Relaxed surfaces of GdCd2Sn (P4/mmm)

Miller indices refer to the conventional cell with roughly a = 4.5 Å, c = 4.9 Å. A slab's termination, or an adsorbate's site, needn't be the most stable one. Unless it was free, the lattice is the bulk crystal's, which may come from another functional.

A (111) slab (16 Cd, 8 Gd and 8 Sn atoms), relaxed in RPBE:
32
Lattice="6.7511 0 0 0.594 11.3315 0 0 0 23.4989" pbc="T T F"
Cd 6.508 1.716 7.599
Sn 1.417 4.422 7.601
Cd 4.992 4.503 7.617
Cd 3.43 7.381 7.599
Sn 5.089 10.087 7.601
Cd 1.914 10.169 7.617
Gd 3.126 1.682 7.889
Gd 6.799 7.348 7.889
Gd 3.127 5.366 10.236
Gd 6.799 11.032 10.236
Cd 1.243 2.552 10.449
Cd 4.916 8.218 10.449
Sn 4.698 2.55 10.45
Cd 6.49 5.331 10.46
Sn 1.62 8.216 10.45
Cd 3.412 10.997 10.46
Sn 0.865 0.478 13.049
Cd 2.745 3.364 13.038
Sn 4.538 6.144 13.049
Cd 6.418 9.029 13.038
Cd 4.32 0.477 13.05
Cd 1.242 6.143 13.05
Gd 6.109 3.328 13.263
Gd 3.031 8.994 13.263
Gd 2.437 1.346 15.61
Gd 6.109 7.012 15.61
Cd 5.806 1.313 15.9
Cd 4.243 4.192 15.882
Sn 1.068 4.273 15.898
Cd 2.728 6.979 15.9
Cd 1.165 9.857 15.882
Sn 4.741 9.939 15.898

A (111) slab with H added as an adsorbate (16 Cd, 8 Gd, 1 H and 8 Sn atoms, net moment 0.2 μB), relaxed in RPBE with the first 16 atoms held:
33
Lattice="6.7511 0 0 0.594 11.3315 0 0 0 23.4989" pbc="T T F"
Cd 6.508 1.716 6.349
Cd 3.43 7.381 6.349
Sn 1.417 4.422 6.351
Cd 4.992 4.503 6.367
Sn 5.089 10.087 6.351
Cd 1.914 10.169 6.367
Gd 3.126 1.682 6.639
Gd 6.799 7.348 6.639
Gd 3.127 5.366 8.986
Gd 6.799 11.032 8.986
Cd 1.243 2.552 9.199
Sn 4.698 2.55 9.2
Cd 6.49 5.331 9.21
Sn 1.62 8.216 9.2
Cd 4.916 8.218 9.199
Cd 3.412 10.997 9.21
Sn 0.837 0.461 11.844
Cd 4.308 0.482 11.784
Cd 2.752 3.353 11.8
Cd 1.269 6.129 11.787
Sn 4.552 6.141 11.796
Cd 6.421 9.041 11.768
Gd 6.113 3.328 12.013
Gd 3.031 8.986 12.024
Gd 6.185 7.024 14.329
Gd 2.456 1.318 14.412
Sn 1.107 4.27 14.609
Sn 4.828 9.943 14.554
Cd 5.791 1.394 14.7
Cd 4.281 4.217 14.664
Cd 2.816 6.968 14.698
Cd 1.25 9.767 14.703
H 0.745 0.391 15.521

A (111) slab with Cl added as an adsorbate (16 Cd, 1 Cl, 8 Gd and 8 Sn atoms, net moment 0.3 μB), relaxed in RPBE with the first 16 atoms held:
33
Lattice="6.7511 0 0 0.594 11.3315 0 0 0 23.4989" pbc="T T F"
Cd 6.508 1.716 6.349
Cd 3.43 7.381 6.349
Sn 1.417 4.422 6.351
Cd 4.992 4.503 6.367
Sn 5.089 10.087 6.351
Cd 1.914 10.169 6.367
Gd 3.126 1.682 6.639
Gd 6.799 7.348 6.639
Gd 3.127 5.366 8.986
Gd 6.799 11.032 8.986
Cd 1.243 2.552 9.199
Sn 4.698 2.55 9.2
Cd 6.49 5.331 9.21
Sn 1.62 8.216 9.2
Cd 4.916 8.218 9.199
Cd 3.412 10.997 9.21
Cd 2.748 3.359 11.741
Sn 0.862 0.471 11.792
Cd 4.351 0.472 11.783
Cd 1.188 6.168 11.765
Cd 6.424 8.994 11.811
Sn 4.491 6.122 11.932
Gd 6.133 3.333 12.015
Gd 3.046 9.009 11.987
Gd 2.474 1.332 14.33
Sn 1.218 4.295 14.499
Sn 4.792 9.971 14.537
Cd 4.304 4.001 14.615
Gd 6.099 6.985 14.572
Cd 2.619 7.089 14.579
Cd 1.195 9.899 14.634
Cd 5.884 1.286 14.679
Cl 4.842 6.26 16.733
